Relaxed structures from a DFT study of HMe-amd adsorbed on Si-terminated IrSi(011) (axes b < a < c)

They can include metastable forms and reference structures, such as a clean host or a free molecule. Learned potentials proposed many of the starting structures, and made any amorphous part.

A slab (C4H10Ir48N2Si48), relaxed in rev-vdW-DF2 with the first 48 atoms held:
112
Lattice="13.176 0 0 -5.5698 11.9409 0 0 0 25" pbc="T T F"
Si 6.923 2.416 6
Si -0.296 2.818 6
Si 2.237 5.401 6
Si 8.194 5.803 6
Si -2.449 8.386 6
Si 3.507 8.788 6
Si 6.04 11.371 6
Si -1.179 11.774 6
Ir 0.398 0.6 6.788
Ir 4.62 2.107 6.788
Ir 8.888 3.585 6.788
Ir -0.066 5.092 6.788
Ir 4.201 6.571 6.788
Ir 8.423 8.078 6.788
Ir -0.485 9.556 6.788
Ir 3.737 11.063 6.788
Ir 6.696 0.194 7.05
Ir 10.963 1.672 7.05
Ir 2.009 3.179 7.05
Ir 6.277 4.657 7.05
Ir -2.677 6.164 7.05
Ir 1.59 7.643 7.05
Ir 5.812 9.15 7.05
Ir -3.096 10.628 7.05
Si 2.703 0.961 7.837
Si 8.66 1.364 7.837
Si 11.193 3.947 7.837
Si 3.973 4.349 7.837
Si 6.506 6.932 7.837
Si -0.713 7.334 7.837
Si 1.82 9.917 7.837
Si 7.777 10.319 7.837
Si 12.434 0.724 8.916
Si 5.215 1.126 8.916
Si 7.747 3.709 8.916
Si 0.528 4.111 8.916
Si 3.061 6.694 8.916
Si 9.018 7.096 8.916
Si -1.625 9.68 8.916
Si 4.331 10.082 8.916
Ir 10.131 0.415 9.704
Ir 1.222 1.894 9.704
Ir 5.444 3.401 9.704
Ir 9.712 4.879 9.704
Ir 0.758 6.386 9.704
Ir 5.025 7.864 9.704
Ir -3.929 9.371 9.704
Ir 0.339 10.849 9.704
Ir 7.518 1.501 9.9
Ir -1.382 2.969 9.91
Ir 2.831 4.507 9.875
Ir 7.114 5.962 9.906
Ir -1.853 7.471 9.911
Ir 2.427 8.94 9.907
Ir 6.643 10.456 9.913
Ir 3.335 0.019 9.98
Si 3.5 2.32 10.665
Si 9.496 2.645 10.729
Si -1.183 5.252 10.724
Si 4.816 5.635 10.72
Si 7.308 8.24 10.742
Si 0.135 8.601 10.728
Si 2.64 11.219 10.721
Si -4.561 11.597 10.752
Si 0.072 2.079 11.893
Si 6.061 2.441 11.908
Si 8.561 5.082 11.875
Si 1.409 5.439 11.861
Si 3.9 8.076 11.884
Si -3.269 8.413 11.889
Si -0.808 10.97 11.867
Si 5.244 11.412 11.885
Ir 2.137 3.215 12.428
Ir 6.823 0.217 12.521
Ir 6.244 4.779 12.531
Ir 10.943 1.813 12.575
Ir -2.555 6.202 12.572
Ir 1.591 7.765 12.569
Ir 5.948 9.199 12.592
Ir -3.133 10.718 12.576
Ir 4.102 1.157 12.693
Ir 8.323 2.833 12.776
Ir -0.522 4.275 12.77
Ir 3.642 5.808 12.759
Ir 7.965 7.257 12.785
Ir -1.017 8.776 12.793
Ir 3.297 10.258 12.783
Ir 7.475 11.808 12.811
Si 9.063 0.603 13.387
Si 10.307 3.996 13.405
Si -0.291 6.545 13.412
Si 5.628 6.954 13.4
Si 8.193 9.539 13.438
Si 0.972 9.945 13.394
Si 1.844 1.039 13.481
Si 4.305 3.591 13.467
C 4.117 1.499 14.845
N 4.418 2.864 15.054
N 2.52 1.19 15.239
H -0.922 11.421 15.413
H 5.985 0.646 15.471
H 2.519 0.245 15.648
C 4.913 0.515 15.675
H 1.965 3.153 15.735
H 5.201 4.456 16.131
C 1.881 2.148 16.166
C 5.082 3.369 16.246
H 0.817 1.89 16.264
H 6.088 2.935 16.378
H 4.74 0.668 16.757
H 2.363 2.116 17.153
H 4.497 3.185 17.162

A slab (C4H10Ir48N2Si48), relaxed in rev-vdW-DF2 with the first 48 atoms held:
112
Lattice="13.176 0 0 -5.5698 11.9409 0 0 0 25" pbc="T T F"
Si 6.923 2.416 6
Si -0.296 2.818 6
Si 2.237 5.401 6
Si 8.194 5.803 6
Si -2.449 8.386 6
Si 3.507 8.788 6
Si 6.04 11.371 6
Si -1.179 11.774 6
Ir 0.398 0.6 6.788
Ir 4.62 2.107 6.788
Ir 8.888 3.585 6.788
Ir -0.066 5.092 6.788
Ir 4.201 6.571 6.788
Ir 8.423 8.078 6.788
Ir -0.485 9.556 6.788
Ir 3.737 11.063 6.788
Ir 6.696 0.194 7.05
Ir 10.963 1.672 7.05
Ir 2.009 3.179 7.05
Ir 6.277 4.657 7.05
Ir -2.677 6.164 7.05
Ir 1.59 7.643 7.05
Ir 5.812 9.15 7.05
Ir -3.096 10.628 7.05
Si 2.703 0.961 7.837
Si 8.66 1.364 7.837
Si 11.193 3.947 7.837
Si 3.973 4.349 7.837
Si 6.506 6.932 7.837
Si -0.713 7.334 7.837
Si 1.82 9.917 7.837
Si 7.777 10.319 7.837
Si 12.434 0.724 8.916
Si 5.215 1.126 8.916
Si 7.747 3.709 8.916
Si 0.528 4.111 8.916
Si 3.061 6.694 8.916
Si 9.018 7.096 8.916
Si -1.625 9.68 8.916
Si 4.331 10.082 8.916
Ir 10.131 0.415 9.704
Ir 1.222 1.894 9.704
Ir 5.444 3.401 9.704
Ir 9.712 4.879 9.704
Ir 0.758 6.386 9.704
Ir 5.025 7.864 9.704
Ir -3.929 9.371 9.704
Ir 0.339 10.849 9.704
Ir -1.357 2.978 9.874
Ir 2.832 4.485 9.908
Ir 7.113 5.955 9.9
Ir -1.849 7.474 9.906
Ir 2.424 8.949 9.914
Ir 6.636 10.452 9.911
Ir -2.26 11.928 9.911
Ir 7.54 1.54 9.984
Si 3.494 2.266 10.73
Si 9.556 2.66 10.667
Si -1.175 5.253 10.721
Si 4.807 5.642 10.72
Si 7.314 8.232 10.728
Si 0.134 8.614 10.741
Si -4.554 11.597 10.723
Si 2.622 11.219 10.754
Si 0.092 2.085 11.861
Si 6.043 2.413 11.87
Si 8.582 5.032 11.909
Si 1.425 5.454 11.885
Si 3.88 8.082 11.884
Si -3.26 8.415 11.874
Si -0.806 11.043 11.89
Si 5.212 11.395 11.896
Ir 10.947 1.804 12.431
Ir 6.245 4.782 12.518
Ir -2.553 6.188 12.532
Ir 6.795 0.199 12.585
Ir 2.121 3.232 12.571
Ir 1.578 7.784 12.59
Ir 5.948 9.192 12.575
Ir -3.113 10.755 12.571
Ir 8.253 2.713 12.7
Ir 4.14 1.295 12.795
Ir -0.522 4.263 12.761
Ir 3.659 5.831 12.782
Ir 7.979 7.248 12.774
Ir -1.036 8.793 12.783
Ir 3.295 10.27 12.81
Ir 7.457 11.782 12.768
Si 1.811 1.01 13.413
Si 4.358 3.592 13.394
Si -0.321 6.547 13.399
Si 5.646 6.975 13.386
Si 8.195 9.539 13.403
Si 0.935 9.961 13.433
Si 9.085 0.614 13.484
Si 10.362 3.933 13.47
C 8.554 2.853 14.848
N 9.663 3.707 15.054
N 9.044 1.291 15.254
H 6.49 2.5 15.422
H 7.006 4.198 15.389
H 10.013 1.423 15.577
C 7.321 3.179 15.657
H 7.25 0.37 15.873
H -2.261 4.878 16.228
C 8.27 0.519 16.25
C 9.991 4.293 16.342
H 3.169 11.472 16.368
H 7.514 3.148 16.744
H 9.201 4.973 16.703
H 10.17 3.525 17.117
H 8.243 1.034 17.22

A slab (C4H10Ir48N2Si48), relaxed in rev-vdW-DF2 with the first 48 atoms held:
112
Lattice="13.176 0 0 -5.5698 11.9409 0 0 0 25" pbc="T T F"
Si 6.923 2.416 6
Si -0.296 2.818 6
Si 2.237 5.401 6
Si 8.194 5.803 6
Si -2.449 8.386 6
Si 3.507 8.788 6
Si 6.04 11.371 6
Si -1.179 11.774 6
Ir 0.398 0.6 6.788
Ir 4.62 2.107 6.788
Ir 8.888 3.585 6.788
Ir -0.066 5.092 6.788
Ir 4.201 6.571 6.788
Ir 8.423 8.078 6.788
Ir -0.485 9.556 6.788
Ir 3.737 11.063 6.788
Ir 6.696 0.194 7.05
Ir 10.963 1.672 7.05
Ir 2.009 3.179 7.05
Ir 6.277 4.657 7.05
Ir -2.677 6.164 7.05
Ir 1.59 7.643 7.05
Ir 5.812 9.15 7.05
Ir -3.096 10.628 7.05
Si 2.703 0.961 7.837
Si 8.66 1.364 7.837
Si 11.193 3.947 7.837
Si 3.973 4.349 7.837
Si 6.506 6.932 7.837
Si -0.713 7.334 7.837
Si 1.82 9.917 7.837
Si 7.777 10.319 7.837
Si 12.434 0.724 8.916
Si 5.215 1.126 8.916
Si 7.747 3.709 8.916
Si 0.528 4.111 8.916
Si 3.061 6.694 8.916
Si 9.018 7.096 8.916
Si -1.625 9.68 8.916
Si 4.331 10.082 8.916
Ir 10.131 0.415 9.704
Ir 1.222 1.894 9.704
Ir 5.444 3.401 9.704
Ir 9.712 4.879 9.704
Ir 0.758 6.386 9.704
Ir 5.025 7.864 9.704
Ir -3.929 9.371 9.704
Ir 0.339 10.849 9.704
Ir 7.525 1.504 9.916
Ir -1.378 2.973 9.908
Ir 2.838 4.491 9.913
Ir 7.114 5.966 9.916
Ir -1.85 7.476 9.912
Ir 2.431 8.949 9.899
Ir 6.641 10.461 9.913
Ir -2.258 11.933 9.913
Si 3.512 2.275 10.742
Si 9.505 2.652 10.747
Si -1.167 5.258 10.726
Si 4.819 5.638 10.738
Si 7.308 8.247 10.744
Si 0.143 8.618 10.72
Si 2.625 11.229 10.747
Si -4.554 11.608 10.742
Si 0.108 2.139 11.879
Si 6.142 2.495 11.885
Si 8.592 5.126 11.885
Si 1.423 5.495 11.907
Si 3.911 8.116 11.878
Si -3.251 8.463 11.871
Si -0.77 11.101 11.886
Si 5.252 11.455 11.885
Ir 1.599 7.827 12.55
Ir 6.841 0.28 12.607
Ir 10.978 1.852 12.593
Ir 2.157 3.275 12.591
Ir 6.289 4.837 12.59
Ir -2.528 6.249 12.567
Ir 5.96 9.243 12.601
Ir -3.079 10.803 12.587
Ir 4.197 1.349 12.804
Ir 8.373 2.886 12.809
Ir -0.492 4.328 12.769
Ir 3.678 5.868 12.794
Ir 7.996 7.317 12.812
Ir -1.018 8.83 12.751
Ir 3.312 10.301 12.805
Ir 7.492 11.841 12.805
Si 9.098 0.641 13.409
Si 1.864 1.059 13.411
Si 4.41 3.633 13.408
Si 10.357 4.049 13.418
Si 5.655 7.027 13.416
Si 8.212 9.606 13.407
Si 0.963 9.986 13.414
Si -0.291 6.62 13.548
H -2.505 7.079 14.805
H 1.718 5.652 15.12
N -0.138 6.583 15.398
N -2.314 7.252 15.818
C 1.171 6.168 15.921
H 8.855 7.69 15.949
H 1.775 7.035 16.233
C -1.085 6.979 16.252
C -3.444 7.703 16.61
H 1.06 5.466 16.761
H -3.304 8.734 16.974
H 9.533 7.037 17.462
C -0.778 7.119 17.712
H 0.188 7.619 17.854
H -0.711 6.127 18.185
H -1.551 7.694 18.229

A slab (C4H10Ir48N2Si48), relaxed in rev-vdW-DF2 with the first 48 atoms held:
112
Lattice="13.176 0 0 -5.5698 11.9409 0 0 0 25" pbc="T T F"
Si 6.923 2.416 6
Si -0.296 2.818 6
Si 2.237 5.401 6
Si 8.194 5.803 6
Si -2.449 8.386 6
Si 3.507 8.788 6
Si 6.04 11.371 6
Si -1.179 11.774 6
Ir 0.398 0.6 6.788
Ir 4.62 2.107 6.788
Ir 8.888 3.585 6.788
Ir -0.066 5.092 6.788
Ir 4.201 6.571 6.788
Ir 8.423 8.078 6.788
Ir -0.485 9.556 6.788
Ir 3.737 11.063 6.788
Ir 6.696 0.194 7.05
Ir 10.963 1.672 7.05
Ir 2.009 3.179 7.05
Ir 6.277 4.657 7.05
Ir -2.677 6.164 7.05
Ir 1.59 7.643 7.05
Ir 5.812 9.15 7.05
Ir -3.096 10.628 7.05
Si 2.703 0.961 7.837
Si 8.66 1.364 7.837
Si 11.193 3.947 7.837
Si 3.973 4.349 7.837
Si 6.506 6.932 7.837
Si -0.713 7.334 7.837
Si 1.82 9.917 7.837
Si 7.777 10.319 7.837
Si 12.434 0.724 8.916
Si 5.215 1.126 8.916
Si 7.747 3.709 8.916
Si 0.528 4.111 8.916
Si 3.061 6.694 8.916
Si 9.018 7.096 8.916
Si -1.625 9.68 8.916
Si 4.331 10.082 8.916
Ir 10.131 0.415 9.704
Ir 1.222 1.894 9.704
Ir 5.444 3.401 9.704
Ir 9.712 4.879 9.704
Ir 0.758 6.386 9.704
Ir 5.025 7.864 9.704
Ir -3.929 9.371 9.704
Ir 0.339 10.849 9.704
Ir 7.524 1.505 9.911
Ir -1.376 2.973 9.909
Ir 2.837 4.487 9.912
Ir 7.107 5.949 9.901
Ir -1.849 7.476 9.907
Ir 2.427 8.944 9.91
Ir -2.254 11.931 9.91
Ir 6.64 10.465 9.962
Si 3.509 2.275 10.749
Si 9.509 2.646 10.743
Si -1.167 5.253 10.734
Si 4.819 5.632 10.739
Si 7.312 8.249 10.705
Si 0.131 8.621 10.742
Si 2.624 11.227 10.729
Si -4.511 11.593 10.722
Si 0.115 2.15 11.882
Si 6.127 2.483 11.885
Si 8.595 5.096 11.867
Si 1.457 5.477 11.884
Si 3.937 8.101 11.901
Si -3.246 8.487 11.894
Si -0.787 11.093 11.884
Si 5.239 11.458 11.864
Ir 6.839 0.275 12.585
Ir 10.983 1.85 12.595
Ir 2.16 3.27 12.61
Ir 6.288 4.811 12.583
Ir -2.53 6.253 12.553
Ir 1.615 7.817 12.59
Ir -3.085 10.793 12.624
Ir 7.999 7.282 12.687
Ir 5.953 9.263 12.672
Ir 7.484 11.821 12.711
Ir 4.189 1.339 12.803
Ir 8.373 2.877 12.805
Ir -0.491 4.333 12.805
Ir 3.697 5.866 12.791
Ir -1.003 8.843 12.807
Ir 3.304 10.303 12.788
Si 9.088 0.649 13.389
Si 1.838 1.034 13.417
Si 4.414 3.62 13.425
Si 10.354 4.044 13.409
Si -0.274 6.612 13.403
Si 0.969 10.006 13.412
Si 5.719 6.99 13.455
Si 8.236 9.572 13.541
C 6.123 9.216 14.857
N 7.519 9.433 15.142
N 5.686 7.707 15.211
H 4.142 9.935 15.391
H 5.419 11.169 15.432
H 4.695 7.757 15.49
C 5.197 10.115 15.655
H 7.52 7.035 15.979
H 6.13 5.957 16.297
C 6.46 7.004 16.26
H -4.088 10.094 16.328
C 7.993 10.02 16.39
H 7.596 11.035 16.564
H 5.322 9.957 16.743
H 6.312 7.478 17.239
H 7.746 9.395 17.264

A slab (C4H10Ir48N2Si48), relaxed in rev-vdW-DF2 with the first 48 atoms held:
112
Lattice="13.176 0 0 -5.5698 11.9409 0 0 0 25" pbc="T T F"
Si 6.923 2.416 6
Si -0.296 2.818 6
Si 2.237 5.401 6
Si 8.194 5.803 6
Si -2.449 8.386 6
Si 3.507 8.788 6
Si 6.04 11.371 6
Si -1.179 11.774 6
Ir 0.398 0.6 6.788
Ir 4.62 2.107 6.788
Ir 8.888 3.585 6.788
Ir -0.066 5.092 6.788
Ir 4.201 6.571 6.788
Ir 8.423 8.078 6.788
Ir -0.485 9.556 6.788
Ir 3.737 11.063 6.788
Ir 6.696 0.194 7.05
Ir 10.963 1.672 7.05
Ir 2.009 3.179 7.05
Ir 6.277 4.657 7.05
Ir -2.677 6.164 7.05
Ir 1.59 7.643 7.05
Ir 5.812 9.15 7.05
Ir -3.096 10.628 7.05
Si 2.703 0.961 7.837
Si 8.66 1.364 7.837
Si 11.193 3.947 7.837
Si 3.973 4.349 7.837
Si 6.506 6.932 7.837
Si -0.713 7.334 7.837
Si 1.82 9.917 7.837
Si 7.777 10.319 7.837
Si 12.434 0.724 8.916
Si 5.215 1.126 8.916
Si 7.747 3.709 8.916
Si 0.528 4.111 8.916
Si 3.061 6.694 8.916
Si 9.018 7.096 8.916
Si -1.625 9.68 8.916
Si 4.331 10.082 8.916
Ir 10.131 0.415 9.704
Ir 1.222 1.894 9.704
Ir 5.444 3.401 9.704
Ir 9.712 4.879 9.704
Ir 0.758 6.386 9.704
Ir 5.025 7.864 9.704
Ir -3.929 9.371 9.704
Ir 0.339 10.849 9.704
Ir 7.524 1.505 9.913
Ir -1.375 2.977 9.913
Ir 2.838 4.489 9.916
Ir 7.112 5.958 9.909
Ir -1.848 7.476 9.913
Ir 2.428 8.951 9.916
Ir 6.64 10.461 9.913
Ir -2.256 11.934 9.899
Si 3.509 2.273 10.747
Si 9.505 2.652 10.743
Si -1.174 5.26 10.742
Si 4.818 5.637 10.747
Si 7.322 8.243 10.726
Si 0.133 8.623 10.737
Si 2.622 11.232 10.745
Si -4.544 11.604 10.72
Si 0.114 2.144 11.886
Si 6.136 2.499 11.885
Si 8.598 5.123 11.879
Si 1.456 5.48 11.885
Si 3.907 8.112 11.886
Si -3.262 8.48 11.906
Si -0.774 11.102 11.877
Si 5.24 11.448 11.872
Ir -3.086 10.812 12.549
Ir 6.845 0.287 12.601
Ir 10.981 1.847 12.587
Ir 2.155 3.265 12.607
Ir 6.292 4.837 12.593
Ir -2.529 6.26 12.59
Ir 1.603 7.822 12.59
Ir 5.963 9.235 12.571
Ir 4.196 1.346 12.805
Ir 8.376 2.885 12.805
Ir -0.489 4.333 12.804
Ir 3.687 5.872 12.809
Ir 7.998 7.311 12.767
Ir -1.008 8.854 12.794
Ir 3.311 10.302 12.813
Ir 7.473 11.815 12.752
Si 9.097 0.65 13.408
Si 1.848 1.03 13.414
Si 4.412 3.627 13.409
Si 10.354 4.044 13.411
Si -0.275 6.618 13.407
Si 5.671 7.034 13.418
Si 0.969 10.012 13.416
Si 8.201 9.604 13.546
H 6.002 10.086 14.815
H -2.981 8.578 15.1
N 8.364 9.552 15.394
N 6.2 10.251 15.828
C -3.511 9.1 15.908
H 4.2 10.717 15.974
H -2.885 9.95 16.225
C 7.426 9.954 16.255
C 5.08 10.706 16.632
H -3.637 8.393 16.741
H 5.237 11.727 17.013
H 4.873 10.027 17.472
C 7.738 10.071 17.716
H -4.447 10.518 17.864
H 7.751 9.074 18.185
H 6.994 10.682 18.235
